Relaxed structures from a DFT study of these cases:
- the C-H pair (interstitial C and interstitial H) in CuAl2 (I4/mcm); θ phase structure, 96-site supercell
- interstitial C in CuAl2 (I4/mcm); θ phase structure, 96-site supercell
- interstitial H in CuAl2 (I4/mcm); θ phase structure, 96-site supercell

They can include metastable forms, forms that only their symmetry keeps from distorting, and reference structures, such as a clean host or a free molecule. Many lattices were held, and may come from another functional. Learned potentials proposed many of the starting structures, and made any amorphous part.

A supercell with interstitial H (64 Al, 32 Cu and 1 H atoms), relaxed in r2SCAN:
97
Lattice="0 -11.9845 0 11.9845 0 0 -5.9923 -5.9923 9.5887" pbc="T T T"
Al 3.948 -11.033 0.048
Al 9.944 -11.033 0.001
Al 2.041 -6.944 0.001
Al 8.037 -6.944 0.048
Al 3.948 -5.037 0.001
Al 8.037 -0.955 0.001
Al 6.946 -9.943 0.057
Al 5.038 -8.034 0.057
Cu 0.001 -11.981 1.189
Cu 5.997 -11.995 1.214
Cu 2.986 -8.984 1.214
Cu 8.999 -8.993 1.214
Cu -0.001 -5.996 1.189
Cu 5.987 -5.982 1.214
Cu 3 -2.995 1.189
Cu 8.985 -2.997 1.189
Al 3.949 -12.938 2.397
Al 9.934 -12.931 2.382
Al 2.043 -11.032 2.397
Al 8.042 -11.038 2.412
Al -0.95 -9.938 2.397
Al 5.037 -9.944 2.416
Al 0.95 -8.039 2.397
Al 6.948 -8.033 2.416
Al 3.943 -6.939 2.412
Al 9.942 -6.945 2.397
Al 2.05 -5.046 2.382
Al 8.036 -5.039 2.397
Al -0.956 -3.952 2.377
Al 5.042 -3.946 2.397
Al 0.956 -2.041 2.377
Al 6.942 -2.046 2.397
Cu -0.005 -11.973 3.58
Cu 5.991 -11.988 3.605
Cu 2.993 -8.99 3.605
Cu 8.992 -8.987 3.605
Cu 0.005 -6.003 3.58
Cu 5.994 -5.989 3.605
Cu 3.007 -3.001 3.58
Cu 8.977 -2.991 3.58
Al -0.955 -14.026 4.735
Al 2.041 -12.939 4.75
Al -2.041 -5.037 4.75
Al 0.955 -3.951 4.735
Al 5.037 -14.033 4.796
Al 8.033 -12.936 4.793
Al -2.045 -11.029 4.793
Al 3.943 -11.038 4.796
Al 0.947 -9.943 4.796
Al 6.952 -9.948 4.797
Al -0.947 -8.033 4.796
Al 5.033 -8.029 4.797
Al 2.045 -6.948 4.793
Al 8.042 -6.939 4.796
Al 3.952 -5.041 4.793
Al 6.947 -3.943 4.796
Cu -2.989 -14.966 5.983
Cu 2.989 -14.995 5.983
Cu -0.015 -11.992 5.983
Cu 5.985 -11.984 5.995
Cu -2.997 -8.981 5.995
Cu 2.997 -8.996 5.995
Cu 0.015 -5.985 5.983
Cu 5.999 -5.993 5.995
Al -1.155 -16.136 7.197
Al 5.041 -15.934 7.191
H 0 -14.981 7.158
Al 6.944 -14.027 7.191
Al 1.155 -13.825 7.197
Al -2.062 -12.918 7.19
Al 3.956 -12.937 7.191
Al -3.954 -11.027 7.191
Al 2.044 -11.025 7.191
Al -0.953 -9.94 7.191
Al 5.043 -9.937 7.191
Al 0.953 -8.037 7.191
Al 6.941 -8.039 7.191
Al -2.044 -6.952 7.191
Al 3.954 -6.95 7.191
Al 2.062 -5.058 7.19
Al -3.956 -5.04 7.191
Cu -2.99 -14.966 8.4
Cu 2.99 -14.995 8.4
Cu -0.015 -11.991 8.4
Cu 5.985 -11.984 8.388
Cu -2.997 -8.982 8.388
Cu 2.997 -8.995 8.388
Cu 0.015 -5.986 8.4
Cu 5.999 -5.993 8.388
Al -5.038 -15.928 9.587
Al 5.038 -14.033 9.587
Al 3.944 -11.036 9.587
Al -5.033 -9.948 9.586
Al 0.947 -9.943 9.587
Al -0.947 -8.034 9.587
Al 5.033 -8.029 9.586
Al -3.944 -6.941 9.587

A supercell with interstitial H (64 Al, 32 Cu and 1 H atoms), relaxed in r2SCAN:
97
Lattice="0 -11.9845 0 11.9845 0 0 -5.9923 -5.9923 9.5887" pbc="T T T"
Al 9.948 -11.023 0
Al 10.983 -7.977 0.024
Al 8.027 -6.938 0.002
Al 3.936 -5.063 0
Al 9.935 -5.032 0.003
Al 6.948 -3.96 0.007
Al 11.036 -2.038 0.002
Al 2.071 -0.955 0.002
Cu 0.01 -11.975 1.199
Cu 6.021 -11.995 1.194
H 1.812 -10.173 1.199
Cu 2.979 -9.006 1.199
Cu 8.969 -8.981 1.202
Cu -0.011 -5.964 1.203
Cu 5.974 -6.011 1.199
Cu 3.004 -3.016 1.195
Cu 8.988 -2.996 1.199
Al 4.007 -12.986 2.374
Al 9.947 -12.933 2.395
Al 8.045 -11.033 2.398
Al 5.031 -9.963 2.399
Al -0.955 -9.913 2.395
Al 0.933 -7.983 2.434
Al 6.922 -8.049 2.397
Al 3.936 -6.959 2.407
Al 9.929 -6.928 2.41
Al 2.045 -5.047 2.399
Al 8.024 -5.037 2.391
Al 5.047 -3.958 2.395
Al -0.95 -3.928 2.399
Al 0.962 -2.037 2.397
Al 6.953 -2.05 2.394
Al 2.125 -11.178 2.598
Cu -0.005 -11.968 3.597
Cu 6.002 -11.99 3.597
Cu 2.988 -8.994 3.61
Cu 8.984 -8.984 3.595
Cu -0.006 -5.968 3.603
Cu 5.992 -5.999 3.596
Cu 3.002 -3.002 3.594
Cu 8.993 -2.993 3.592
Al -0.949 -14.021 4.792
Al 5.048 -14.036 4.798
Al 2.039 -12.956 4.832
Al 8.046 -12.931 4.789
Al -2.044 -11.024 4.796
Al 3.954 -11.039 4.819
Al 0.938 -9.917 4.805
Al 6.945 -9.94 4.796
Al -0.96 -8.022 4.802
Al 5.039 -8.042 4.797
Al 2.048 -6.938 4.808
Al 8.035 -6.946 4.791
Al -2.048 -5.039 4.794
Al 3.95 -5.046 4.789
Al 6.947 -3.954 4.79
Al 0.953 -3.938 4.797
Cu -2.994 -14.979 5.982
Cu 2.996 -14.981 5.993
Cu -0.005 -11.98 5.994
Cu 5.994 -11.983 5.993
Cu -2.997 -8.989 5.993
Cu 2.998 -8.986 6.004
Cu 0.008 -5.985 5.993
Cu 5.997 -5.998 5.992
Al -0.946 -15.929 7.177
Al 5.021 -15.937 7.154
Al 0.946 -14.026 7.197
Al 6.938 -14.023 7.167
Al -2.05 -12.938 7.189
Al 3.941 -12.929 7.188
Al -3.947 -11.031 7.19
Al 2.038 -11.03 7.196
Al -0.954 -9.941 7.195
Al 5.045 -9.931 7.197
Al 0.954 -8.04 7.192
Al 6.953 -8.036 7.19
Al -2.03 -6.952 7.184
Al 3.956 -6.942 7.193
Al -3.925 -5.054 7.181
Al 2.055 -5.039 7.189
Cu -3.001 -14.989 8.376
Cu 2.99 -14.975 8.392
Cu -0.007 -11.985 8.39
Cu 5.986 -11.975 8.389
Cu -2.992 -8.992 8.391
Cu 2.999 -8.984 8.394
Cu 0.024 -5.999 8.383
Cu 6.009 -5.998 8.389
Al -5.185 -15.852 9.388
Al -1.99 -17.044 9.551
Al 0.945 -15.932 9.587
Al -0.966 -14.041 9.579
Al -3.971 -12.946 9.587
Al -5.041 -9.931 9.588
Al -0.936 -8.048 9.576
Al 2.065 -6.942 9.587

A supercell with interstitial C and interstitial H (64 Al, 1 C, 32 Cu and 1 H atoms), relaxed in r2SCAN:
98
Lattice="0 -11.9845 0 11.9845 0 0 -5.9923 -5.9923 9.5887" pbc="T T T"
Al 3.946 -11.035 0.025
Al 9.939 -11.036 0.001
Al 0.942 -9.93 0.044
Al 6.951 -9.944 0.013
Al 5.036 -8.03 0.013
Al 11.026 -8.029 0.009
Al 2.047 -6.943 0.001
Al 8.036 -6.945 0.021
Al 3.945 -5.041 0.001
Al 9.941 -5.04 0.021
Al 0.956 -3.955 0.013
Al 6.951 -3.955 0.009
Al 5.05 -2.054 0.044
Al 11.026 -2.04 0.013
Al 2.047 -0.949 0.025
Al 8.037 -0.949 0.001
Cu -0.007 -11.988 1.202
Cu 6 -11.981 1.202
Cu 2.999 -8.981 1.202
Cu 8.987 -8.991 1.205
Cu 0.002 -5.99 1.205
Cu 5.99 -5.994 1.205
Cu 2.993 -3.004 1.202
Cu 8.99 -2.994 1.205
Al 3.95 -12.938 2.387
Al 9.935 -12.938 2.405
Al 2.043 -11.031 2.387
Al 8.042 -11.031 2.405
Al -0.955 -9.954 2.384
Al 5.035 -9.946 2.402
Al 6.924 -8.056 2.366
Al 0.965 -8.034 2.384
Al 3.95 -6.939 2.405
Al 9.935 -6.939 2.396
Al 2.043 -5.046 2.405
Al 8.041 -5.045 2.396
Al 5.027 -3.951 2.384
Al -0.932 -3.928 2.366
Al 0.958 -2.039 2.402
Al 6.947 -2.031 2.384
Cu 0.006 -12 3.59
Cu 5.986 -11.969 3.59
Cu 3.012 -8.995 3.59
Cu 8.993 -8.977 3.601
Cu -0.012 -5.997 3.601
Cu 6.004 -5.987 3.601
Cu 2.981 -2.99 3.59
Cu 8.983 -3.008 3.601
Al -0.833 -8.155 4.658
Al 6.825 -3.829 4.658
Al -0.946 -14.02 4.801
Al 4.966 -13.955 4.79
Al 2.05 -12.931 4.787
Al 8.017 -12.902 4.768
Al -2.025 -11.067 4.768
Al 3.942 -11.039 4.787
Al 1.026 -10.014 4.79
Al 6.939 -9.949 4.801
Al 5.032 -8.042 4.801
Al 7.902 -7.079 4.813
Al 2.078 -6.964 4.768
Al 3.914 -5.021 4.768
Al -1.91 -4.906 4.813
Al 0.96 -3.943 4.801
Cu 2.988 -14.97 5.996
Cu -2.995 -14.87 5.988
Cu 0.011 -11.993 5.996
Cu 5.981 -11.976 5.996
Cu -2.997 -9.099 5.988
Cu 3.005 -8.999 5.996
Cu 0.111 -5.991 5.988
Cu 5.881 -5.993 5.988
C -2.996 -5.992 6.063
Al -1.687 -7.301 7.085
Al -4.305 -4.684 7.085
Al 4.995 -15.914 7.189
Al 1.003 -13.977 7.204
Al 6.925 -13.983 7.189
Al -2.027 -12.909 7.217
Al 3.937 -12.925 7.208
Al -3.966 -11.06 7.217
Al 2.055 -11.044 7.208
Al -0.933 -9.986 7.189
Al 4.989 -9.992 7.204
Al 0.998 -8.055 7.189
Al 3.92 -6.962 7.217
H -2.996 -5.992 7.189
Al 2.072 -5.023 7.217
Al -0.869 -15.85 7.269
Al 6.861 -8.119 7.269
Cu -2.992 -14.989 8.389
Cu 3 -14.97 8.405
Cu 0.011 -11.981 8.405
Cu 5.982 -11.988 8.405
Cu -3 -8.98 8.389
Cu 2.992 -8.999 8.405
Cu -0.008 -5.988 8.389
Cu 6.001 -5.996 8.389

A supercell with interstitial C and interstitial H (64 Al, 1 C, 32 Cu and 1 H atoms), relaxed in r2SCAN:
98
Lattice="0 -11.9845 0 11.9845 0 0 -5.9923 -5.9923 9.5887" pbc="T T T"
Al 3.948 -11.027 0.026
Al 5.043 -8.027 0.006
Al 8.033 -6.949 0.001
Al 3.945 -5.035 0.035
Al 9.945 -5.037 0.001
Al 11.023 -2.046 0.006
Al 2.038 -0.952 0.026
Al 8.031 -0.949 0.035
Al 0.93 -9.918 0.068
Al 6.96 -3.963 0.05
Al 5.061 -2.065 0.094
Cu -0.008 -11.991 1.205
Cu 5.993 -11.972 1.217
Cu 3.003 -8.981 1.205
Cu 8.987 -8.992 1.179
Cu 0.004 -5.99 1.179
Cu 5.988 -6.003 1.205
Cu 2.983 -2.996 1.217
Cu 8.999 -2.992 1.205
Al 6.92 -8.062 2.343
Al -0.926 -3.924 2.343
Al 3.946 -12.934 2.403
Al 9.933 -12.939 2.402
Al 2.045 -11.033 2.391
Al 8.04 -11.03 2.397
Al -0.962 -9.951 2.379
Al 5.036 -9.945 2.409
Al 0.963 -8.027 2.379
Al 3.951 -6.937 2.402
Al 9.936 -6.94 2.366
Al 2.041 -5.044 2.397
Al 8.036 -5.04 2.387
Al 5.029 -3.953 2.407
Al 0.957 -2.04 2.409
Al 6.949 -2.033 2.407
Cu 0.004 -12.003 3.586
Cu 5.989 -11.971 3.601
Cu 3.015 -8.993 3.586
Cu 8.987 -8.982 3.572
Cu -0.007 -5.991 3.572
Cu 5.993 -5.987 3.598
Cu 2.983 -2.993 3.601
Cu 8.983 -2.997 3.598
Al -2.042 -11.051 4.739
Al 0.998 -9.986 4.75
Al -0.885 -8.103 4.695
Al 7.944 -7.038 4.704
Al 2.063 -6.946 4.739
Al -1.95 -4.948 4.704
Al 6.884 -3.888 4.748
Al -0.949 -14.027 4.802
Al 4.996 -13.985 4.783
Al 2.051 -12.935 4.79
Al 8.029 -12.926 4.783
Al 3.946 -11.039 4.79
Al 6.95 -9.943 4.799
Al 5.039 -8.039 4.802
Al 3.937 -5.033 4.783
Al 0.955 -3.954 4.799
Cu 3.003 -14.986 5.993
Cu -2.991 -14.937 5.998
Cu 0.015 -11.984 5.987
Cu 5.998 -11.991 5.993
Cu -2.99 -9.017 5.98
Cu 2.995 -9.004 5.987
Cu 0.029 -5.998 5.98
Cu 5.949 -5.997 5.998
C -3.047 -5.941 5.986
Al -0.882 -15.869 7.24
Al 5.043 -15.936 7.189
Al 1.001 -13.986 7.197
Al 6.947 -14.032 7.189
Al -2.037 -12.931 7.203
Al 3.948 -12.937 7.192
Al 2.064 -11.053 7.201
Al -3.963 -11.048 7.198
Al -1.156 -10.141 7.175
Al 4.998 -9.989 7.197
Al 6.88 -8.106 7.24
Al 1.152 -7.833 7.175
Al 3.943 -6.952 7.203
Al 2.06 -5.026 7.198
H 0.036 -9.025 7.295
Al -1.992 -6.997 7.266
Al -4.07 -4.919 7.298
Cu -2.985 -14.975 8.401
Cu 3.009 -14.983 8.386
Cu 0.013 -11.971 8.401
Cu 5.995 -11.997 8.386
Cu -2.997 -8.971 8.399
Cu 2.983 -9.002 8.401
Cu -0.018 -5.992 8.399
Cu 5.987 -6.004 8.401
Al 3.943 -17.035 9.587
Al 0.957 -15.941 9.587
Al 5.03 -14.018 9.58
Al -3.938 -12.931 9.587
Al -5.032 -9.946 9.587

A supercell with interstitial C and interstitial H (64 Al, 1 C, 32 Cu and 1 H atoms), relaxed in r2SCAN:
98
Lattice="0 -11.9845 0 11.9845 0 0 -5.9923 -5.9923 9.5887" pbc="T T T"
Al 3.949 -11.031 0.023
Al 0.946 -9.934 0.047
Al 6.957 -9.943 0.008
Al 5.038 -8.023 0.008
Al 0.954 -3.961 0.008
Al 5.047 -2.05 0.047
Al 11.019 -2.042 0.008
Al 2.043 -0.953 0.023
Cu -0.006 -11.989 1.208
Cu 5.998 -11.98 1.208
Cu 3 -8.983 1.208
Cu 8.987 -8.988 1.186
Cu 0 -5.991 1.186
Cu 5.992 -5.994 1.186
Cu 2.992 -3.002 1.208
Cu 8.99 -2.996 1.186
Al 10.094 -7.098 2.339
Al 7.883 -4.887 2.339
Al 3.949 -12.938 2.396
Al 9.935 -12.935 2.402
Al 2.043 -11.031 2.396
Al 8.042 -11.034 2.402
Al -0.95 -9.957 2.392
Al 5.032 -9.949 2.41
Al 6.909 -8.072 2.358
Al 0.968 -8.038 2.392
Al 3.947 -6.939 2.402
Al 2.045 -5.046 2.402
Al -0.917 -3.913 2.358
Al 5.024 -3.946 2.392
Al 0.961 -2.035 2.41
Al 6.942 -2.028 2.392
H 8.988 -5.992 3.002
Cu 0.007 -11.99 3.595
Cu 5.985 -11.979 3.595
Cu 3.002 -8.995 3.595
Cu 8.992 -8.991 3.596
Cu 0.003 -5.996 3.596
Cu 5.99 -5.989 3.596
Cu 2.99 -2.989 3.595
Cu 8.985 -2.994 3.596
Al -0.95 -14.017 4.8
Al 5.003 -13.991 4.787
Al 2.047 -12.934 4.79
Al 8.027 -12.919 4.778
Al -2.035 -11.05 4.778
Al 3.945 -11.035 4.79
Al 0.99 -9.978 4.787
Al 6.942 -9.952 4.8
Al -0.888 -8.1 4.761
Al 5.029 -8.038 4.8
Al 7.873 -7.108 4.781
Al 2.062 -6.954 4.778
Al 3.931 -5.031 4.778
Al -1.88 -4.876 4.781
Al 0.964 -3.946 4.8
Al 6.881 -3.885 4.761
C -2.996 -5.992 5.948
Cu 2.999 -14.979 5.989
Cu -2.994 -14.916 6.004
Cu 0.002 -11.982 5.989
Cu 5.991 -11.987 5.989
Cu -2.998 -9.053 6.004
Cu 2.994 -8.99 5.989
Cu 0.065 -5.99 6.004
Cu 5.928 -5.994 6.004
Al 5.038 -15.935 7.186
Al 1.001 -13.979 7.192
Al 6.947 -14.026 7.186
Al -2.033 -12.914 7.209
Al 3.945 -12.933 7.19
Al -3.959 -11.055 7.209
Al 2.047 -11.036 7.19
Al 4.991 -9.99 7.192
Al -0.955 -9.943 7.186
Al 0.954 -8.034 7.186
Al 3.925 -6.955 7.209
Al 2.067 -5.029 7.209
Al -0.868 -15.849 7.26
Al 6.861 -8.12 7.26
Al -1.96 -7.028 7.264
Al -4.032 -4.956 7.264
Cu -2.982 -14.986 8.398
Cu 3.006 -14.981 8.383
Cu -0.001 -11.974 8.383
Cu 5.993 -11.995 8.383
Cu -3.01 -8.983 8.398
Cu 2.986 -8.988 8.383
Cu -0.006 -5.979 8.398
Cu 5.998 -6.006 8.398
Al 5.06 -14.048 9.526
Al 0.933 -9.921 9.526
Al 3.946 -17.032 9.586
Al -3.941 -12.935 9.586
Al 2.04 -12.94 9.565
Al -2.051 -11.034 9.586
Al 3.952 -11.029 9.565
Al 2.046 -6.937 9.586

A supercell with interstitial C and interstitial H (64 Al, 1 C, 32 Cu and 1 H atoms), relaxed in r2SCAN:
98
Lattice="0 -11.9845 0 11.9845 0 0 -5.9923 -5.9923 9.5887" pbc="T T T"
Al 9.939 -11.028 0.018
Al 3.952 -5.042 0.018
Al 2.066 -0.93 0.026
Al 3.973 -11.008 0.061
Al 0.937 -9.902 0.061
Al 6.953 -9.941 0.076
Al 5.04 -8.028 0.076
Al 8.018 -6.962 0.056
Al 5.079 -2.059 0.061
Cu 0 -11.974 1.2
Cu 6.007 -11.981 1.226
Cu 2.999 -8.974 1.226
Cu 9.004 -8.983 1.236
Cu 0.012 -5.996 1.161
Cu 5.997 -5.977 1.236
Cu 3.006 -2.996 1.2
Cu 8.985 -2.985 1.161
Al -0.886 -3.882 2.23
Al 3.951 -12.941 2.397
Al 9.924 -12.912 2.368
Al 2.04 -11.03 2.397
Al 8.043 -11.009 2.433
Al -0.957 -9.943 2.412
Al 5.046 -9.934 2.423
Al 0.967 -8.044 2.376
Al 6.95 -8.031 2.44
Al 3.971 -6.938 2.433
Al 9.961 -6.933 2.378
Al 2.069 -5.056 2.368
Al 8.048 -5.02 2.378
Al 5.037 -3.954 2.412
Al 0.985 -2.011 2.391
Al 6.937 -2.029 2.376
Cu 0.045 -6.024 3.545
Cu 8.957 -2.951 3.545
Cu -0.012 -11.992 3.588
Cu 5.978 -11.973 3.605
Cu 3.007 -9.002 3.605
Cu 8.999 -8.933 3.635
Cu 6.048 -5.982 3.635
Cu 2.989 -3.008 3.588
Al -1.886 -4.882 4.488
Al -0.974 -14.035 4.74
Al -0.86 -8.118 4.746
Al 0.945 -3.97 4.74
Al 6.863 -3.856 4.746
Al 4.966 -13.988 4.8
Al 2.035 -12.946 4.78
Al 8.01 -12.891 4.765
Al 3.926 -11.054 4.791
Al -2.041 -11.032 4.798
Al 0.993 -10.015 4.8
Al 6.949 -9.95 4.811
Al 5.031 -8.032 4.811
Al 2.09 -6.971 4.765
Al 3.949 -5.037 4.798
Al 8.108 -6.872 4.895
Cu 2.954 -15.003 5.997
Cu -3.044 -14.884 5.957
Cu -0.023 -12.027 5.997
Cu 5.969 -11.993 5.993
Cu -3.001 -9.014 6.009
Cu 2.988 -9.012 5.993
Cu 0.097 -6.04 5.957
Cu 5.966 -5.997 6.009
C -2.68 -5.676 6.081
Al -1.272 -16.253 7.106
Al 5.006 -15.938 7.197
Al 6.92 -14.03 7.189
Al 1.085 -13.895 7.213
Al -2.059 -12.922 7.217
Al 3.931 -12.943 7.199
Al -3.959 -11.048 7.19
Al 2.038 -11.05 7.199
Al -0.957 -9.975 7.197
Al 5.007 -9.974 7.181
Al 0.95 -8.061 7.189
Al 6.894 -8.087 7.209
Al 3.932 -6.956 7.19
Al 2.058 -5.055 7.217
H -0.085 -15.066 7.283
Al -1.912 -7.094 7.254
Al -4.098 -4.909 7.254
Cu -2.992 -14.967 8.406
Cu 2.977 -14.991 8.416
Cu -0.01 -12.004 8.416
Cu 5.98 -11.99 8.375
Cu -3.002 -8.979 8.401
Cu 2.991 -9.001 8.375
Cu 0.014 -5.988 8.406
Cu 6.001 -5.998 8.401
Al 5.024 -14.024 9.577
Al -3.943 -12.937 9.578
Al 3.934 -11.046 9.574
Al -5.02 -9.95 9.573
Al 0.957 -9.957 9.577
Al 5.031 -8.016 9.573
Al 2.044 -6.939 9.578
